Relaxed crystal structures

Sc8O3N2 (R-3m), no spin, relaxed in r2SCAN:
{"group": "R-3m", "cell": {"a": 6.363, "c": 15.639}, "sites": [["Sc", "6c", 0, 0, 0.2427], ["Sc", "18h", 0.5013, 0.4987, 0.2487], ["N", "3a", 0, 0, 0], ["N", "3b", 0, 0, 0.5], ["O", "9d", 0.5, 0, 0.5]]}

Sc8O3N2 (C2/m), no spin, relaxed in r2SCAN:
{"group": "C2/m", "cell": {"a": 10.591, "b": 6.395, "c": 5.434, "beta": 87.96}, "sites": [["Sc", "4i", 0.1161, 0, 0.317], ["Sc", "4i", 0.3814, 0, 0.6793], ["Sc", "8j", 0.1363, 0.2433, 0.8316], ["O", "2a", 0, 0, 0], ["O", "4h", 0, 0.2498, 0.5], ["N", "4i", 0.2569, 0, 0.0046]]}

Zr8O3N4 (R-3m), relaxed in r2SCAN:
{"group": "R-3m", "cell": {"a": 6.515, "c": 15.721}, "sites": [["Zr", "6c", 0, 0, 0.2435], ["Zr", "18h", 0.5024, 0.4976, 0.2467], ["N", "3b", 0, 0, 0.5], ["N", "9d", 0.5, 0, 0.5], ["O", "9e", 0.5, 0, 0]]}

Y3Zr5O3N4 (R3m), relaxed in r2SCAN:
{"group": "R3m", "cell": {"a": 6.626, "c": 16.262}, "sites": [["Zr", "3a", 0, 0, 0.2523], ["Zr", "3a", 0, 0, 0.7744], ["Zr", "9b", 0.4995, 0.5005, 0.2556], ["Y", "9b", 0.5017, 0.4983, 0.7627], ["N", "3a", 0, 0, 0.5154], ["N", "9b", 0.4993, 0.5007, 0.5138], ["O", "9b", 0.5061, 0.4939, 0.0085]]}
